Relaxed point defects in ScHf5Pd16Si7 (I4mm)

Each is one defect in a periodic cell, named by the atoms that it adds and removes. Nearby atoms may have rearranged, and its site needn't be the most stable one. Unless it was free, the lattice is the bulk crystal's, which may come from another functional.

One interstitial C atom (CHf10Pd32Sc2Si14), relaxed in LDA with the lattice free:
59
Lattice="8.4525 0 0 0 8.4525 0 0 0 11.9625" pbc="T T T"
Pd 4.202 2.268 1.376
Pd 2.244 4.226 1.376
Pd 6.159 4.226 1.376
Pd 4.202 6.184 1.376
Pd 2.757 0 1.956
Pd 5.647 0 1.956
Pd 8.428 2.781 1.956
Pd 8.428 5.671 1.956
Sc 8.428 0 2.314
Si 2.086 2.11 2.964
Si 6.318 2.11 2.964
Si 2.086 6.342 2.964
Si 6.318 6.342 2.964
Hf 4.202 4.226 3.575
Pd 4.202 1.475 4.022
Pd 1.45 4.226 4.022
Pd 6.953 4.226 4.022
Pd 4.202 6.977 4.022
Pd 1.947 0 4.584
Pd 6.456 0 4.584
Pd 8.428 1.972 4.584
Pd 8.428 6.48 4.584
Si 4.202 0 5.972
Si 8.428 0 5.959
Hf 2.493 2.518 5.965
Hf 5.91 2.518 5.965
Si 8.428 4.226 5.972
Hf 2.493 5.934 5.965
Hf 5.91 5.934 5.965
Pd 1.937 0 7.355
Pd 6.466 0 7.355
Pd 8.428 1.962 7.355
Pd 8.428 6.491 7.355
Pd 4.202 1.477 7.913
Pd 1.452 4.226 7.913
Pd 6.951 4.226 7.913
Pd 4.202 6.976 7.913
Sc 4.202 4.226 8.391
Si 2.098 2.123 8.975
Si 6.305 2.123 8.975
Si 2.098 6.33 8.975
Si 6.305 6.33 8.975
Hf 8.428 0 9.612
Pd 2.752 0 9.978
Pd 5.651 0 9.978
Pd 8.428 2.777 9.978
Pd 8.428 5.676 9.978
Pd 4.202 2.252 10.573
Pd 2.228 4.226 10.573
Pd 6.176 4.226 10.573
Pd 4.202 6.2 10.573
C 8.428 0 11.919
Si 4.202 4.226 11.935
Si 4.202 0 11.951
Hf 1.588 1.613 11.955
Hf 6.815 1.613 11.955
Si 8.428 4.226 11.951
Hf 1.588 6.839 11.955
Hf 6.815 6.839 11.955
